Relaxed structures: Na on Ga2AsP(110)

The contact is strained to fit the semiconductor's face, in one or more orientations, and the learned potential PET-MAD chose the terminations. DFT then relaxed each cell, with the semiconductor's middle held.

A periodic cell with two interfaces (As21Ga35Na25P18), relaxed in r2SCAN:
99
Lattice="0 5.5612 0 -11.7912 0 0 -1.4766 0.8213 35.9934" pbc="T T T"
Ga -9.826 2.732 0
Ga -5.896 2.732 0
Ga -1.965 2.732 0
As -7.861 4.171 0
As -3.93 4.171 0
As 0 4.171 0
Ga -11.791 0.049 1.965
Ga -7.861 0.049 1.965
Ga -3.93 0.049 1.965
P -9.826 1.39 1.965
P -5.896 1.39 1.965
P -1.965 1.39 1.965
Ga -9.826 2.732 3.931
Ga -5.896 2.732 3.931
Ga -1.965 2.732 3.931
As -11.791 4.171 3.931
As -7.861 4.171 3.931
As -3.93 4.171 3.931
P -9.845 1.379 5.862
P -5.893 1.382 5.881
P -1.973 1.395 5.91
Ga -11.807 5.599 5.903
Ga -7.864 5.626 5.867
Ga -3.935 5.592 5.918
Ga -9.818 2.749 7.779
As -7.891 4.204 7.813
Ga -6.006 2.667 7.861
Ga -1.915 2.718 7.886
As -3.962 4.092 7.921
As -11.769 4.227 7.912
Ga -3.984 0.382 9.499
P -9.741 1.622 9.82
P -6.044 1.331 9.868
P -1.97 1.466 9.922
Ga -8.096 5.466 9.911
Ga -11.683 5.755 9.876
Na -5.85 3.845 11.025
Na -2.194 4.077 10.954
Ga -9.128 3.54 11.438
As -11.378 4.547 11.97
Na -11.32 1.802 12.491
Na -6.375 0.995 12.658
Na -3.293 1.713 12.759
As -4.072 4.556 13.195
As -8.594 2.53 13.692
Na -9.424 5.373 13.899
Na -1.35 4.442 14.184
Na -6.37 3.863 14.651
Na -7.206 1.216 16.218
Na -10.014 3.328 16.198
Na -3.84 4.393 16.278
Na -1.138 1.305 16.854
Na -9.727 0.855 18.667
Na -4.403 1.513 18.843
Na -7.05 3.919 18.759
Na -1.198 3.949 19.3
Na -10.178 3.881 21.228
Na -3.841 4.536 21.434
Na -11.896 1.024 21.929
Na -7.566 6.015 21.914
As -1.161 3.784 22.283
Na -2.781 1.645 23.398
As -5.3 5.696 23.616
Na -5.874 2.892 23.711
As -9.794 5.564 23.86
Na -9.46 2.804 24.037
Ga -12.003 4.616 24.469
Na -3.116 4.511 24.914
Na -7.451 4.874 25.36
Ga -5.304 0.966 26.046
P -7.392 2.225 26.149
Ga -1.258 0.814 26.161
Ga -9.517 1.035 26.191
P -3.302 2.147 26.18
P -11.402 2.51 26.165
As -5.382 4.948 28.013
Ga -7.366 3.499 28.135
Ga -3.389 3.487 28.132
As -9.347 5.015 28.099
Ga -11.327 3.595 28.233
As -1.474 5.023 28.198
Ga -5.398 0.826 30.031
Ga -9.322 0.87 30.084
Ga -1.488 0.897 30.126
P -11.29 2.199 30.135
P -7.358 2.203 30.113
P -3.455 2.207 30.125
Ga -11.303 3.553 32.063
Ga -7.372 3.553 32.063
Ga -3.442 3.553 32.063
As -9.337 4.993 32.063
As -5.407 4.993 32.063
As -1.477 4.993 32.063
Ga -9.337 0.87 34.028
Ga -5.407 0.87 34.028
Ga -1.477 0.87 34.028
P -11.303 2.211 34.028
P -7.372 2.211 34.028
P -3.442 2.211 34.028

A periodic cell with two interfaces (As35Ga59Na43P30), relaxed in r2SCAN:
167
Lattice="-7.8608 5.5612 0 -3.9304 -11.1223 0 0.3582 1.1831 37.0719" pbc="T T T"
Ga -5.896 -8.391 0
As -7.861 -6.951 0
As -3.93 -6.951 0
Ga -9.826 -2.829 0
Ga -5.896 -2.83 0
Ga -1.965 -2.829 0
As -7.861 -1.39 0
As -3.93 -1.39 0
Ga -5.896 2.732 0
As -7.861 4.171 0
Ga -7.861 -5.512 1.965
Ga -3.93 -5.512 1.965
P -9.826 -4.171 1.965
P -5.896 -4.171 1.965
P -1.965 -4.171 1.965
Ga -7.861 0.049 1.965
Ga -3.93 0.049 1.965
Ga 0 0.049 1.965
P -5.896 1.39 1.965
P -1.965 1.39 1.965
Ga -5.896 -8.391 3.931
As -7.861 -6.951 3.931
As -3.93 -6.951 3.931
Ga -9.826 -2.829 3.931
Ga -5.896 -2.83 3.931
Ga -1.965 -2.829 3.931
As -7.861 -1.39 3.931
As -3.93 -1.39 3.931
Ga -5.896 2.732 3.931
As -7.861 4.171 3.931
Ga -3.953 -5.468 5.826
P -9.818 -4.227 5.846
Ga -7.851 -5.572 5.95
P -5.916 -4.177 5.878
P -1.952 -4.161 5.893
Ga -3.953 0.031 5.931
Ga -0.021 0.036 5.915
Ga -7.827 0.069 5.874
P -5.887 1.425 5.918
P -2.001 1.381 5.922
As -4.017 -7.028 7.662
Ga -9.866 -2.785 7.678
Ga -1.955 -2.775 7.82
As -7.808 -1.494 7.789
Ga -5.801 -2.946 7.892
Ga -5.914 2.743 7.913
Ga -5.991 -8.496 7.953
As -3.942 -1.385 7.95
As -7.843 4.246 7.952
As -7.901 -6.901 8.054
Ga -7.874 0.244 9.401
Ga -3.759 -5.602 9.536
P -1.941 -4.124 9.771
P -9.864 -3.75 9.787
Ga -7.927 -5.184 9.943
P -5.733 -4.203 9.887
P -5.953 1.392 9.896
Ga -7.734 5.79 9.919
P -2.024 1.362 10.025
Ga -4.049 -0.092 10.065
Na -5.784 -7.069 10.916
Ga -10.433 -1.749 11.178
Na -1.73 -1.778 11.269
Na -4.28 2.455 11.752
Na -7.016 -2.843 11.971
Ga -6.777 4.8 12.012
Na -3.476 -4.592 12.158
As -8.279 -5.903 12.307
Na -7.209 1.314 12.539
Ga -4.417 -0.888 12.644
Na -1.641 1.068 13.027
As -9.152 -1.052 13.114
Na -9.792 -3.873 13.855
As -8.105 4.124 13.901
As -4.643 -2.929 14.026
As -4.565 0.996 14.203
Na -6.152 -5.405 14.37
Na -1.794 -3.892 14.682
Na -5.307 3.732 14.661
Na -6.838 -1.294 14.89
Na -2.903 -0.998 15.386
Na -2.733 -6.905 15.91
Na -2.504 2.396 16.356
Na -5.95 1.122 16.837
Na -7.684 4.847 16.797
Na -4.826 -3.166 16.973
Na -8.247 -4.651 17.359
Na -1.551 -3.874 18.364
Na -5.251 -6.083 18.736
Na -3.224 -8.869 19.149
Na -3.142 -0.174 19.072
Na -7.303 -1.53 19.225
Na -4.979 3.339 19.193
Na -4.242 -3.26 20.742
Na -7.666 4.909 20.976
Na -7.514 1.542 21.434
Na -6.194 -8.322 21.586
Na -8.187 -5.013 21.777
As -3.324 -9.045 21.955
Na -2.297 -6.369 22.015
As -5.219 3.22 21.961
Na -4.91 0.365 22.748
As -7.779 -0.229 23.677
Na -6.363 5.338 23.667
Na -9.206 -2.789 24.24
Na -2.305 -3.202 24.303
Na -6.012 -2.742 24.312
Na -4.771 -9.345 24.436
Na -6.924 2.398 24.545
As -7.563 -5.152 24.714
Na -3.804 3.082 24.725
As -3.091 -0.013 24.985
Na -5.067 -6.134 25.567
Ga -0.839 -0.836 25.734
Na -5.806 -0.319 26.062
Na -9.309 -0.373 26.193
Na -9.551 -5.996 26.598
Ga -3.603 -4.135 26.897
Ga -7.475 -4.121 26.992
P -5.581 -8.423 27.187
P -9.623 -3.005 27.169
P -5.554 -2.806 27.23
P -1.515 -2.725 27.231
Ga -3.406 1.134 27.192
P -5.441 2.497 27.218
Ga -3.79 -9.897 27.332
Ga -7.485 1.635 27.773
As -7.498 -5.706 29.056
As -3.575 -5.641 29.051
Ga -5.521 -7.139 29.168
Ga -9.625 -1.717 29.17
Ga -5.52 -1.681 29.247
As -7.564 -0.288 29.209
As -3.563 -0.216 29.222
Ga -1.592 -1.609 29.34
Ga -5.46 3.874 29.275
As -7.465 5.337 29.296
Ga -7.523 -4.354 31.113
Ga -3.59 -4.364 31.129
Ga -3.562 -9.853 31.205
P -5.524 -8.504 31.155
P -9.469 -2.972 31.183
P -5.553 -3.007 31.203
P -1.624 -3.019 31.221
Ga -7.524 1.22 31.179
Ga -3.534 1.241 31.167
P -5.531 2.537 31.205
Ga -5.537 -7.208 33.141
As -7.503 -5.768 33.141
As -3.572 -5.768 33.141
Ga -9.468 -1.646 33.141
Ga -5.537 -1.646 33.141
Ga -1.607 -1.646 33.141
As -7.503 -0.207 33.141
As -3.572 -0.207 33.141
Ga -5.537 3.915 33.141
As -7.503 5.354 33.141
Ga -3.572 -9.89 35.106
P -5.537 -8.549 35.106
Ga -7.503 -4.329 35.106
Ga -3.572 -4.329 35.106
P -9.468 -2.988 35.106
P -5.537 -2.988 35.106
P -1.607 -2.988 35.106
Ga -7.503 1.232 35.106
Ga -3.572 1.232 35.106
P -5.537 2.573 35.106

A periodic cell with two interfaces (As21Ga39Na31P21), relaxed in r2SCAN:
112
Lattice="3.9304 5.5612 0 -7.8608 5.5612 0 -3.2452 2.8061 41.3085" pbc="T T T"
Ga -1.965 2.732 0
As -3.93 4.171 0
As 0 4.171 0
Ga -5.896 8.293 0
Ga -1.965 8.293 0
As -3.93 9.732 0
Ga -7.861 5.61 1.965
Ga -3.93 5.61 1.965
Ga 0 5.61 1.965
P -5.896 6.951 1.965
P -1.965 6.951 1.965
P 1.965 6.951 1.965
Ga -1.965 2.732 3.931
As -3.93 4.171 3.931
As 0 4.171 3.931
Ga -5.896 8.293 3.931
Ga -1.965 8.293 3.931
As -3.93 9.732 3.931
Ga -3.942 5.596 5.923
Ga 0.001 5.601 5.905
P -1.971 6.937 5.878
P -5.893 6.958 5.894
P 1.958 6.955 5.892
Ga -3.932 11.179 5.895
Ga -1.986 8.272 7.835
Ga -1.984 2.739 7.862
As -3.956 4.159 7.905
As -0.003 4.158 7.862
Ga -5.874 8.303 7.861
As -3.919 9.753 7.858
Ga -0.012 5.571 9.844
Ga -7.852 5.694 9.784
P -1.999 6.913 9.774
P 1.938 6.948 9.804
P -5.856 6.973 9.831
Ga -3.947 5.527 9.945
Ga -2.2 8.28 11.697
Ga -5.912 8.377 11.747
Ga -1.882 2.656 11.803
As -3.961 9.923 11.783
As -0.049 4.227 11.86
As -3.916 4.123 12.038
Na -0.299 6.747 13.153
Ga -3.328 6.819 13.58
Ga -7.563 5.692 13.934
P -5.654 7.263 13.856
P -1.627 1.563 13.973
Na -6.317 9.991 14.218
Na -1.833 4.259 14.354
Na -1.43 9.482 14.506
P -2.157 6.706 15.72
Na -4.082 8.898 15.941
Na -7.726 7.296 16.303
Na 0.637 7.019 16.358
Na -4.599 5.969 17.088
Na -1.518 4.763 17.944
Na -2.039 8.275 18.611
Na -6.019 9.621 18.743
Na -7.173 6.298 19.704
Na 1.289 7.34 19.898
Na -3.653 5.423 20.796
Na -0.361 4.085 21.733
Na -4.62 8.923 21.704
Na -1.226 7.902 22.37
Na -6.335 6.084 23.003
Na -5.831 12.069 23.372
Na -2.903 4.907 24.498
Na -3.603 8.563 24.945
Na -7.247 9.114 25.437
Na -0.596 7.344 26.22
Na -5.855 6.203 26.27
Na -5.289 11.985 26.832
As -3.083 6.324 27.219
Na -1.779 3.891 28.147
Na -4.475 8.774 28.24
As -7.171 7.769 28.28
Na -4.866 4.539 28.721
As 0.252 7.5 29.108
Ga -2.147 7.034 29.362
Na -7.169 10.352 29.435
Na -8.895 6.814 30.346
Na -5.44 6.881 30.492
Ga -3.344 2.948 31.39
P -1.365 4.329 31.389
Ga -3.067 8.384 31.408
P -5.136 9.76 31.409
P -5.221 4.338 31.526
Ga -7.224 8.781 31.851
As 0.68 6.968 33.346
Ga -1.308 5.536 33.438
As -3.241 7.005 33.439
Ga -5.222 11.051 33.438
Ga -5.171 5.523 33.522
As -7.181 6.954 33.451
Ga -3.233 2.814 35.372
P -5.199 4.18 35.444
Ga -7.194 8.434 35.431
Ga -3.241 8.416 35.413
P -9.153 9.763 35.404
P -5.21 9.756 35.415
Ga -5.21 5.538 37.378
Ga -1.28 5.538 37.378
As -7.176 6.977 37.378
As -3.245 6.977 37.378
Ga -5.21 11.099 37.378
As -7.176 12.538 37.378
Ga -3.245 2.855 39.343
P -5.21 4.196 39.343
Ga -7.176 8.416 39.343
Ga -3.245 8.416 39.343
P -9.141 9.757 39.343
P -5.21 9.757 39.343
